Relaxed crystal structures

Ca3Ni3Bi4 (I-43d), relaxed in r2SCAN+rVV10:
{"group": "I-43d", "cell": {"a": 9.772}, "sites": [["Ca", "12a", 0.375, 0, 0.25], ["Ni", "12b", 0.875, 0, 0.25], ["Bi", "16c", 0.0675, 0.0675, 0.0675]]}

Sc11Ni8Bi11 (C2), relaxed in r2SCAN+rVV10:
{"group": "C2", "cell": {"a": 22.209, "b": 6.154, "c": 9.71, "beta": 105.44}, "sites": [["Sc", "2b", 0, 0.25, 0.5], ["Sc", "4c", 0.044, 0.7484, 0.2209], ["Sc", "4c", 0.0911, 0.2384, 0.9555], ["Sc", "4c", 0.1379, 0.7507, 0.6869], ["Sc", "4c", 0.1813, 0.2479, 0.4088], ["Sc", "4c", 0.2274, 0.7439, 0.132], ["Ni", "4c", 0.0456, 0.4966, 0.7271], ["Ni", "4c", 0.0909, -0.0053, 0.4545], ["Ni", "4c", 0.1359, 0.4973, 0.1825], ["Ni", "4c", 0.2274, 0.4948, 0.6363], ["Bi", "2b", 0, 0.7485, 0.5], ["Bi", "4c", 0.0444, 0.2442, 0.2239], ["Bi", "4c", 0.0919, 0.7483, 0.9545], ["Bi", "4c", 0.1371, 0.2452, 0.6855], ["Bi", "4c", 0.1815, 0.7473, 0.4086], ["Bi", "4c", 0.2266, 0.2453, 0.1337]]}

Er11Ni8Bi11 (C2), relaxed in r2SCAN+rVV10:
{"group": "C2", "cell": {"a": 22.858, "b": 6.337, "c": 10.006, "beta": 105.4}, "sites": [["Er", "2b", 0, 0.25, 0.5], ["Er", "4c", 0.0437, 0.7533, 0.2201], ["Er", "4c", 0.0904, 0.2319, 0.9552], ["Er", "4c", 0.1382, 0.7551, 0.6873], ["Er", "4c", 0.1816, 0.2479, 0.4103], ["Er", "4c", 0.2283, 0.7434, 0.1312], ["Ni", "4c", 0.0454, 0.4978, 0.7264], ["Ni", "4c", 0.0908, -0.0063, 0.4545], ["Ni", "4c", 0.1359, 0.4985, 0.1834], ["Ni", "4c", 0.2275, 0.4948, 0.6357], ["Bi", "2b", 0, 0.7494, 0.5], ["Bi", "4c", 0.0451, 0.2506, 0.2273], ["Bi", "4c", 0.0924, 0.7375, 0.9548], ["Bi", "4c", 0.1363, 0.2514, 0.6831], ["Bi", "4c", 0.1813, 0.7476, 0.4076], ["Bi", "4c", 0.2255, 0.2448, 0.1372]]}

Er9Zr2Co2Ni6Bi11 (C2), relaxed in r2SCAN+rVV10:
{"group": "C2", "cell": {"a": 22.724, "b": 6.3, "c": 9.945, "beta": 105.43}, "sites": [["Er", "2b", 0, 0.25, 0.5], ["Er", "4c", 0.0443, 0.7455, 0.2203], ["Er", "4c", 0.0908, 0.2229, 0.9569], ["Er", "4c", 0.1387, 0.754, 0.689], ["Zr", "4c", 0.1811, 0.248, 0.4065], ["Er", "4c", 0.228, 0.7297, 0.132], ["Ni", "4c", 0.0458, 0.494, 0.7259], ["Ni", "4c", 0.0934, -0.0009, 0.4536], ["Co", "4c", 0.1391, 0.4783, 0.196], ["Ni", "4c", 0.2285, 0.4931, 0.6279], ["Bi", "2b", 0, 0.7504, 0.5], ["Bi", "4c", 0.0452, 0.2451, 0.2266], ["Bi", "4c", 0.093, 0.7258, 0.9584], ["Bi", "4c", 0.1373, 0.2508, 0.681], ["Bi", "4c", 0.1815, 0.7439, 0.4072], ["Bi", "4c", 0.2257, 0.2318, 0.1384]]}

Er9Zr2Co2Ni6Bi11 (C2), relaxed in optB88-vdW:
{"group": "C2", "cell": {"a": 22.954, "b": 6.363, "c": 10.042, "beta": 105.43}, "sites": [["Er", "2b", 0, 0.25, 0.5], ["Er", "4c", 0.0444, 0.7433, 0.2205], ["Er", "4c", 0.0913, 0.2266, 0.9571], ["Er", "4c", 0.1387, 0.7524, 0.6889], ["Zr", "4c", 0.181, 0.2479, 0.4057], ["Er", "4c", 0.2276, 0.7294, 0.1326], ["Ni", "4c", 0.0459, 0.4937, 0.7263], ["Ni", "4c", 0.0934, -0.0009, 0.4532], ["Co", "4c", 0.1393, 0.4774, 0.1966], ["Ni", "4c", 0.2286, 0.493, 0.6278], ["Bi", "2b", 0, 0.7504, 0.5], ["Bi", "4c", 0.0449, 0.2422, 0.2248], ["Bi", "4c", 0.0929, 0.7309, 0.9585], ["Bi", "4c", 0.1378, 0.2485, 0.682], ["Bi", "4c", 0.1816, 0.7439, 0.4078], ["Bi", "4c", 0.2262, 0.2314, 0.1369]]}

Er10ZrCoNi7Bi11 (P1), relaxed in r2SCAN+rVV10:
{"group": "P1", "cell": {"a": 11.831, "b": 6.317, "c": 9.974, "alpha": 90.08, "beta": 104.89, "gamma": 74.52}, "sites": [["Zr", "1a", 0.0016, 0.2529, 0.5042], ["Er", "1a", 0.087, 0.7095, 0.2195], ["Er", "1a", 0.9139, 0.7927, 0.7788], ["Er", "1a", 0.1794, 0.138, 0.9529], ["Er", "1a", 0.8193, 0.3181, 0.0438], ["Er", "1a", 0.2746, 0.6144, 0.6871], ["Er", "1a", 0.7238, 0.8929, 0.3127], ["Er", "1a", 0.3631, 0.0684, 0.4107], ["Er", "1a", 0.6369, 0.4315, 0.5897], ["Er", "1a", 0.4556, 0.5158, 0.1309], ["Er", "1a", 0.5426, 0.9718, 0.8685], ["Co", "1a", 0.0856, 0.4398, 0.7141], ["Ni", "1a", 0.9118, 0.5358, 0.2802], ["Ni", "1a", 0.1768, 0.9136, 0.4561], ["Ni", "1a", 0.8235, 0.0903, 0.5444], ["Ni", "1a", 0.271, 0.3632, 0.1839], ["Ni", "1a", 0.7282, 0.6336, 0.8165], ["Ni", "1a", 0.455, 0.2676, 0.6355], ["Ni", "1a", 0.5453, 0.723, 0.3643], ["Bi", "1a", 0.0006, 0.7488, 0.501], ["Bi", "1a", 0.0896, 0.2052, 0.2287], ["Bi", "1a", 0.91, 0.2943, 0.7726], ["Bi", "1a", 0.1831, 0.6386, 0.9517], ["Bi", "1a", 0.8159, 0.8246, 0.0469], ["Bi", "1a", 0.2721, 0.1142, 0.6834], ["Bi", "1a", 0.7288, 0.3863, 0.3175], ["Bi", "1a", 0.3613, 0.5695, 0.4081], ["Bi", "1a", 0.6389, 0.9308, 0.5925], ["Bi", "1a", 0.4505, 0.02, 0.1371], ["Bi", "1a", 0.5491, 0.4693, 0.8633]]}
